Relaxed structures: amorphous Si50Al35Ca15 oxynitride with 22% N

A learned potential made each cell by melting and quenching, and DFT then relaxed it at 0 K.

A cell of the glass, with its volume free (Al13Ca6N13O46Si20), relaxed in r2SCAN+rVV10:
98
Lattice="10.7749 0 0 0 10.7749 0 0 0 10.7749" pbc="T T T"
N 2.195 3.502 0.498
O 4.738 3.991 0.543
Ca 3.767 1.122 0.644
Al 0.467 2.992 0.588
Si 1.924 6.975 0.582
O 9.931 4.134 0.844
Si 6.165 4.731 0.823
O 3.204 6.047 0.939
O 7.259 3.621 1.004
Si 9.793 5.772 1.007
N 7.559 9.042 1.009
Al 9.107 10.311 1.032
O 0.567 6.281 1.098
O 10.673 9.536 1.146
Si 1.465 9.771 1.061
Si 3.345 4.416 1.301
O 2.359 8.392 1.293
Al 6.528 10.72 1.341
O 10.729 1.591 1.478
Al 8.501 2.619 1.599
N 8.042 0.862 1.74
Ca 4.721 7.649 2.033
O 1.986 0.167 2.083
O 5.883 5.656 2.125
O 8.791 6.351 2.085
O 5.068 0.129 2.308
Al 8.077 7.93 2.477
Si 0.803 1.134 2.829
O 3.371 4.185 2.864
O 9.097 2.959 3.122
O 9.261 8.831 3.402
O 1.241 8.528 3.631
O 3.814 9.148 3.645
O 10.667 0.106 3.744
O 1.449 2.253 3.688
N 6.663 7.649 3.653
Al 6.451 5.838 3.792
O 3.272 6.745 3.76
Si 4.749 10.467 3.855
Si 10.629 9.257 4.098
Ca 8.333 1.104 4.227
Al 3.486 5.078 4.347
Si 2.686 8.145 4.336
Al 9.285 4.119 4.354
O 7.65 4.784 4.483
O 10.582 5.22 4.486
N 6.202 10.192 4.732
O 4.054 0.795 4.829
O 5.212 4.957 4.796
Si 6.633 8.561 5.098
O 6.463 2.16 5.22
O 9.317 2.769 5.531
Al 6.469 3.868 5.509
Ca 2.303 2.075 5.649
O 10.709 9.112 5.708
N 2.459 4.594 5.813
Al 5.588 0.805 5.864
Al 0.706 5.243 5.923
N 2.604 8.247 6.004
O 8.012 8.55 6.086
N 5.727 7.827 6.374
Si 1.018 8.323 6.645
Si 10.078 2.714 6.936
O 0.561 6.765 6.908
O 0.467 1.604 6.968
O 7.12 4.121 7.063
Al 4.084 7.749 7.144
O 4.368 3.301 7.207
O 10.643 4.23 7.185
Si 3.34 4.643 7.28
Si 7.118 7.987 7.369
N 5.256 0.639 7.63
O 3.946 6.064 7.646
O 8.877 2.226 8.015
O 1.007 9.19 8.029
O 7.838 6.734 8.161
Si 7.609 3.264 8.299
Si 4.853 2.139 8.362
O 2.299 4.301 8.567
N 4.006 8.965 8.581
N 6.811 9.103 8.6
Si 5.305 10.052 8.742
Ca 10.684 0.387 8.776
Ca 0.299 5.675 8.845
O 6.283 2.67 9.033
O 8.381 4.346 9.246
Al 2.331 8.962 9.176
N 3.516 1.953 9.342
Si 7.913 5.865 9.507
Si 2.273 3.008 9.597
O 0.688 2.452 9.66
O 1.761 7.339 9.798
O 8.85 10.378 10.001
Si 7.36 9.637 10.096
O 9.281 6.376 10.308
O 6.574 5.828 10.421
O 1.935 10.254 10.354
N 5.849 10.576 10.372

A cell of the glass, with its volume free (Al15Ca6N13O47Si19), relaxed in r2SCAN+rVV10:
100
Lattice="10.6063 0 0 0 10.6063 0 0 0 10.6063" pbc="T T T"
Al 4.583 7.121 0.187
O 3.004 6.304 0.35
O 1.641 8.507 0.397
Si 5.903 9.626 0.694
O 0.912 0.481 0.758
O 0.378 3.339 0.906
Al 8.959 9.082 0.862
O 7.633 1.785 1.038
Al 9.8 6.222 1.146
N 7.183 8.693 1.186
Ca 5.611 3.097 1.297
O 7.973 6.186 1.347
Si 2.041 7.238 1.315
Ca 3.008 10.207 1.465
O 5.301 6.607 1.764
N 0.71 6.634 2.124
O 5.261 10.387 2.119
Si 0.27 0.4 2.305
Al 6.948 7.254 2.377
O 3.029 8.004 2.409
N 9.834 9.643 2.368
Si 0.098 3.29 2.501
Al 8.143 1.621 2.753
N 9.983 1.778 2.794
N 9.634 4.66 2.836
O 1.633 0.097 3.121
O 4.321 3.198 3.097
O 7.318 3.159 3.315
N 1.472 3.895 3.273
Al 4.305 7.144 3.292
N 7.52 0.059 3.62
Al 0.59 5.498 3.563
O 5.767 8.229 3.584
Si 5.982 9.91 3.566
Si 8.211 4.485 3.72
Si 3.056 3.92 3.809
Si 8.87 9.607 3.783
O 7.245 5.833 3.91
O 8.239 8.071 3.892
Ca 1.19 8.695 3.919
N 3.573 5.596 4.102
O 9.963 9.902 4.938
O 5.103 10.309 4.857
O 3.214 7.995 5.01
N 0.969 6.322 5.2
O 8.663 4.315 5.282
Si 2.711 6.404 5.308
Al 7.731 7.005 5.271
O 3.041 3.352 5.365
Ca 5.39 3.404 5.351
O 9.191 7.285 6.224
O 1.481 0.826 6.439
O 9.025 1.885 6.403
O 1.066 8.666 6.424
Si 5.175 0.071 6.454
O 4.484 1.533 6.463
Al 2.729 2.014 6.458
O 6.471 6.916 6.543
Si 0.195 7.178 6.514
Al 0.166 10.314 6.483
Si 8.638 3.457 6.643
O 6.754 0.266 6.864
O 3.082 6.496 6.887
Al 3.008 8.366 6.855
O 7.07 3.242 7.041
Si 8.176 0.855 7.359
N 4.367 9.556 7.438
O 9.196 10.222 7.41
O 9.519 4.217 7.699
O 5.373 4.753 7.765
O 2.911 2.826 8.024
Si 6.077 6.234 7.981
N 0.23 6.916 8.202
Ca 8.708 8.27 8.498
Al 6.247 3.386 8.621
Ca 3.224 5.223 8.683
O 2.63 8.358 8.668
O 7.88 1.643 8.83
Al 10.349 5.254 8.776
O 7.494 6.339 8.83
O 0.521 9.84 8.931
O 5.024 6.751 9.125
Si 3.767 9.513 9.069
O 0.655 1.929 9.311
Si 3.512 2.028 9.292
O 1.22 4.514 9.313
O 5.084 2.317 9.405
Al 0.929 8.181 9.417
N 2.939 0.406 9.542
Si 1.153 0.447 9.746
O 6.3 0.163 10.215
Si 1.232 3.184 10.201
O 6.716 4.122 10.162
Si 7.753 0.894 10.291
O 9.508 5.188 10.307
Al 7.781 5.45 10.341
O 8.885 10.378 10.294
N 4.532 8.959 10.535
O 2.828 2.87 10.566
O 9.777 7.78 10.586

A cell of the glass, with its volume free (Al13Ca6N13O46Si20), relaxed in r2SCAN+rVV10:
98
Lattice="10.6737 0 0 0 10.6737 0 0 0 10.6737" pbc="T T T"
N 5.395 4.868 0.147
O 7.032 7.215 0.135
O 2.71 5.193 0.227
Al 9.625 0.154 0.313
N 4.159 7.369 0.425
Si 1.3 4.478 0.481
N 7.92 10.286 0.769
O 4.011 2.406 1.026
N 8.54 4.851 1.009
Si 9.642 6.107 1.002
Si 5.592 2.058 1.234
Si 0.141 1.98 1.422
N 1.512 3.082 1.406
O 0.526 5.584 1.401
Al 5.849 7.471 1.395
N 0.393 0.272 1.527
Si 5.273 4.739 1.829
O 6.372 3.338 2.03
O 5.758 0.803 2.195
Si 3.024 3.037 2.247
O 9.319 7.199 2.159
Ca 2.45 6.787 2.332
Al 8.41 3.705 2.369
O 5.786 8.992 2.367
Al 7.059 10.259 2.362
O 5.964 6.048 2.509
N 9.727 2.424 2.69
N 3.855 4.459 2.699
O 2.682 9.887 2.787
Si 1.074 10.152 2.864
O 0.613 8.541 3.184
Al 4.279 9.518 3.31
O 2.904 1.971 3.427
Si 9.884 7.729 3.567
O 4.144 7.833 3.832
O 8.092 4.419 3.934
O 8.847 8.883 3.988
O 0.531 0.439 4.116
O 7.185 0.121 4.178
Si 10.44 1.914 4.171
Ca 5.8 4.629 4.59
O 2.148 6.55 4.649
O 4.522 0.044 4.696
N 10.022 6.436 4.731
O 5.403 2.342 4.795
O 0.754 3.003 4.837
Al 3.644 1.813 4.941
Si 5.952 0.842 4.981
Si 8.756 5.329 5.109
Si 3.519 7.211 5.156
O 9.269 1.851 5.315
Al 8.12 9.662 5.297
O 7.373 6.199 5.496
Al 0.868 6.284 5.795
O 4.383 6.022 5.873
O 6.819 8.682 5.993
O 3.327 8.45 6.209
O 3 2.438 6.425
Al 1.463 3.266 6.387
N 8.938 4.348 6.505
O 6.231 0.593 6.572
Si 9.311 2.701 6.689
Si 7.301 7.295 6.702
O 8.76 10.443 6.681
O 1.123 4.895 6.783
O 5.862 4.322 7.012
O 1.075 7.463 7.14
Si 4.967 5.65 7.409
Si 7.665 0.618 7.488
O 8.63 7.413 7.541
Si 2.244 8.5 7.486
O 0.085 2.539 7.61
O 5.962 6.976 7.636
Ca 5.212 9.301 7.559
N 8.051 2.222 7.729
Al 7.451 3.979 7.682
O 1.832 9.995 7.815
Ca 10.065 5.734 8.323
N 3.917 5.353 8.622
O 3.405 8.159 8.642
O 7.168 10.341 8.703
O 7.792 5.021 8.966
O 1.744 1.586 9.344
Si 0.361 2.461 9.331
Ca 3.914 2.951 9.299
Al 1.348 10.454 9.455
Ca 8.612 8.459 9.573
O 10.327 10 9.62
O 0.695 4.079 9.666
O 5.038 9.721 9.967
Si 4.093 5.829 10.217
O 9.89 6.796 10.248
Si 3.723 8.751 10.178
Al 6.52 0.009 10.296
O 6.016 1.722 10.375
Al 7.222 5.453 10.529
N 9.991 1.987 10.554
O 2.421 9.588 10.551

A cell of the glass, with its volume free (Al14Ca6N14O48Si21), relaxed in r2SCAN+rVV10:
103
Lattice="11.0981 0 0 0 11.0981 0 0 0 11.0981" pbc="T T T"
Al 10.035 0.456 0.024
O 8.504 1.374 0.014
O 2.855 10.843 0.086
Ca 6.422 0.2 0.189
Si 5.032 5.594 0.164
O 10.367 7.93 0.267
Al 6.577 8.3 0.38
Al 2.942 3.987 0.471
Si 11.037 3.192 0.607
Al 2.106 1.223 0.699
N 0.233 1.517 0.677
Si 8.204 2.85 0.702
Al 3.788 9.566 0.775
O 4.788 4.156 1.053
N 6.048 6.615 1.081
O 2.935 8.101 1.118
O 9.565 10.312 1.242
N 1.252 4.094 1.262
N 9.525 3.625 1.458
Si 10.419 8.975 1.499
O 7.086 9.441 1.664
N 6.921 2.595 1.794
O 0.719 9.526 2.108
Si 5.648 3.597 2.397
O 4.316 10.075 2.366
Al 1.961 8.365 2.47
N 2.226 1.79 2.565
O 1.06 6.902 2.59
O 9.521 8.399 2.729
Si 1.35 3.234 2.805
Si 6.092 6.463 2.814
Al 8.322 9.975 2.778
Ca 0.015 0.671 3.138
O 8.716 0.556 3.163
O 4.757 2.584 3.202
Si 9.758 3.842 3.237
O 5.01 7.566 3.318
N 5.841 4.932 3.428
Al 7.589 1.822 3.532
N 11.03 2.847 3.581
Si 4.542 9.1 3.606
O 1.932 4.567 3.695
N 10.237 5.483 3.723
Si 0.84 5.816 3.769
O 7.458 6.984 3.787
Al 3.433 1.797 3.898
Al 9.285 7.059 3.859
O 2.894 8.642 3.97
O 8.379 3.382 4.05
O 8.131 9.459 4.561
O 6.486 1.124 4.697
O 3.823 0.341 4.769
N 5.518 9.588 4.845
O 1.645 6.538 5.091
Al 6.756 8.334 5.18
Si 5.384 0.118 5.329
Ca 3.542 4.728 5.341
Ca 7.221 4.957 5.385
Si 2.214 8.038 5.382
O 3.142 2.626 5.481
O 9.63 7.648 5.478
O 0.971 9.015 5.517
O 1.414 0.502 5.867
O 5.889 6.988 5.944
Si 9.05 9.1 5.894
O 10.062 10.312 6.255
Al 3.08 1.132 6.444
Si 0.605 10.347 6.39
O 3.371 8.142 6.475
O 7.75 8.803 6.875
N 4.992 0.385 6.958
Si 4.698 7.272 7.066
O 6.417 4.431 7.519
N 4.047 5.8 7.458
O 1.069 9.997 7.884
O 7.159 1.84 8.082
O 9.078 4.186 8.088
Si 6.033 0.711 8.235
O 2.78 1.193 8.214
O 5.308 8.303 8.166
Si 5.005 4.781 8.327
Al 7.538 3.434 8.426
O 4.267 3.361 8.53
Al 6.957 8.875 8.54
O 10.269 8.234 8.786
Ca 3.429 9.95 8.935
O 6.819 10.563 8.923
Si 0.362 9.315 9.195
Si 3.651 2.058 9.287
O 5.028 1.098 9.542
Si 9.469 4.485 9.614
O 5.628 5.299 9.783
O 1.642 8.562 9.797
O 10.683 10.491 9.945
O 9.601 6.023 9.998
Si 9.349 7.635 10.012
N 7.771 8.15 10.043
O 10.762 3.706 10.151
O 8.04 3.751 10.291
N 2.927 2.457 10.706
O 5.193 9.282 10.874
O 3.393 5.636 10.99
Ca 1.479 6.766 11.084

A cell of the glass, with its volume free (Al15Ca6N13O47Si19), relaxed in r2SCAN+rVV10:
100
Lattice="10.7527 0 0 0 10.7527 0 0 0 10.7527" pbc="T T T"
N 0.435 5.505 0.086
N 3.348 6.346 0.086
O 2.581 9.394 0.214
N 8.701 8.25 0.445
Al 9.887 0.806 0.628
Si 2.24 1.725 0.779
Ca 8.877 4.359 0.813
O 7.102 5.873 0.85
Al 2.871 7.887 0.949
O 2.712 3.256 1.045
O 8.282 0.06 1.169
Ca 6.137 0.974 1.221
N 0.688 1.465 1.395
O 1.177 7.495 1.544
O 3.549 0.966 1.608
Si 0.646 5.742 1.779
Si 8.374 9.286 1.787
O 0.036 4.08 2.199
O 6.796 8.889 2.229
O 9.139 2.289 2.28
O 4.13 8.025 2.275
Si 0.041 2.462 2.592
O 10.061 6.394 2.64
Al 2.632 3.877 2.667
O 1.978 5.464 2.689
Al 0.176 8.183 2.806
N 6.306 2.504 2.968
Si 5.375 8.73 2.993
N 9.594 9.389 2.957
Si 3.663 0.538 3.168
O 4.99 10.332 3.218
Al 7.971 2.743 3.545
O 4.097 4.221 3.53
O 1.576 2.707 3.639
O 2.239 0.072 3.742
O 8.504 4.389 3.823
O 10.615 1.154 3.946
Si 5.117 3.052 3.992
Si 9.288 5.764 4
Ca 3.277 6.597 4.077
O 1.228 7.898 4.115
O 4.114 1.713 4.204
O 8.274 6.985 4.303
Al 9.283 10.573 4.37
Si 1.408 1.277 4.518
O 5.396 8.137 4.512
O 8.182 1.454 4.859
O 7.84 9.592 4.982
O 10.456 5.666 5.139
Ca 5.955 0.384 5.428
O 5.209 5.861 5.515
Si 8.271 8.089 5.502
O 5.573 3.306 5.578
Al 0.799 7.452 5.715
Si 5.619 7.36 5.965
O 1.699 1.159 6.074
O 10.102 2.737 6.088
O 2.189 6.351 6.056
O 3.89 10.299 6.147
O 9.781 0.069 6.161
O 9.772 8.108 6.171
Si 9.059 1.567 6.309
Al 10.63 4.377 6.366
Si 5.31 4.592 6.615
N 7.143 7.558 6.629
O 1.196 8.95 6.569
O 1.555 3.942 6.693
Al 2.153 10.37 6.878
O 4.544 7.915 7.071
Si 2.463 5.215 7.237
Al 10.361 9.469 7.372
O 6.631 4.865 7.512
Si 4.444 9.521 7.487
N 4.014 4.702 7.642
N 8.134 1.666 7.701
N 6.004 9.987 7.846
N 9.833 4.823 7.878
Ca 0.896 2.305 8.23
Al 7.066 8.463 8.202
O 0.788 10.687 8.22
Al 8.137 4.956 8.34
O 3.141 9.866 8.4
Al 7.364 0.165 8.506
N 1.61 5.801 8.57
N 8.624 9.522 8.596
Al 10.515 6.096 9.036
O 10.601 7.968 9.009
Si 8.129 2.29 9.307
O 8.631 6.246 9.536
O 7.663 3.79 9.641
O 6.476 7.565 9.616
Ca 5.137 5.559 9.682
Al 1.828 10.259 9.692
O 6.98 1.246 9.883
Si 9.624 8.951 9.897
O 2.232 1.274 9.98
O 9.526 2.043 10.117
Si 1.984 5.794 10.155
O 10.58 10.117 10.549
Si 7.651 7.006 10.643

A cell of the glass, with its volume free (Al13Ca6N13O46Si20), relaxed in r2SCAN+rVV10:
98
Lattice="10.569 0 0 0 10.569 0 0 0 10.569" pbc="T T T"
Si 6.541 2.51 0.041
O 4.902 2.637 0.256
O 0.012 3.069 0.378
O 8.121 9.694 0.494
O 7.264 3.87 0.643
O 1.229 5.494 0.667
N 9.793 7.541 0.839
Al 6.567 10.373 0.781
O 2.34 8.237 0.885
O 7.061 1.449 1.178
O 2.725 2.7 1.327
N 7.186 6.503 1.339
Al 0.928 7.137 1.265
Al 1.044 1.854 1.384
Si 4.274 2.494 1.751
Al 5.659 7.595 1.754
Al 6.586 4.825 1.969
Ca 8.945 2.73 2.083
Si 8.738 6.979 2.068
O 4.14 6.842 2.232
O 6.141 9.336 2.204
O 10.181 0.875 2.261
Si 2.974 7.974 2.391
O 4.421 1.073 2.541
N 5.129 3.69 2.588
Ca 2.548 4.849 2.591
O 0.701 3.201 2.68
O 1.893 0.584 2.826
O 9.446 5.889 3
O 8.466 8.336 3.011
N 1.613 7.216 3.077
O 3.555 9.244 3.23
Si 3.363 0.275 3.512
Si 7.028 8.948 3.547
Si 0.397 0.4 3.637
N 7.03 4.8 3.812
O 6.131 7.534 3.786
Si 6.067 3.395 4.022
O 7.123 2.103 4.263
Si 0.832 3.142 4.277
N 0.234 9.452 4.362
O 2.507 3.407 4.485
Si 1.167 8.009 4.544
N 0.367 1.629 4.836
O 0.107 4.428 4.824
Si 6.718 6.227 4.755
N 7.579 9.93 4.758
Al 9.584 5.771 4.891
N 3.432 0.835 5.099
O 8.147 6.951 5.096
Al 9.168 8.636 5.089
O 5.011 3.224 5.236
O 10.527 7.233 5.319
Si 3.543 2.528 5.445
Si 7.361 0.907 5.455
O 2.436 7.882 5.616
N 5.804 5.773 6.046
O 8.744 1.163 6.381
O 6.266 1.177 6.628
Al 10.527 1.456 6.622
O 9.358 5.489 6.734
Al 2.847 0.622 6.892
O 2.131 5.542 6.939
O 9.055 8.766 6.902
N 3.17 2.607 7.084
Si 2.62 7.085 7.062
O 0.283 3.229 7.21
Ca 6.012 3.694 7.355
Si 5.672 6.716 7.373
O 6.428 8.17 7.359
Al 1.963 3.91 7.517
N 1.171 0.44 7.602
O 8.276 3.354 7.702
Si 9.598 4.227 7.67
O 4.144 7.203 7.662
Ca 10.362 7.174 7.91
Si 7.786 8.842 7.856
O 4.034 0.061 8.039
Al 8.092 1.567 8.11
O 1.829 7.839 8.237
O 7.422 10.309 8.355
Al 5.723 0.47 8.467
O 6.247 5.88 8.691
O 9.645 1.285 8.869
N 6.549 2.075 9.022
Si 0.386 0.357 9.109
O 10.163 4.944 9.09
O 8.204 7.883 9.245
O 1.965 3.864 9.291
Ca 3.167 1.895 9.525
Ca 3.628 8.775 9.522
O 10.351 9.398 9.496
Al 6.791 6.846 10.051
Si 0.688 4.327 10.209
O 5.311 10.424 10.157
O 1.327 0.817 10.394
Si 9.205 8.768 10.437
O 5.415 7.771 10.567
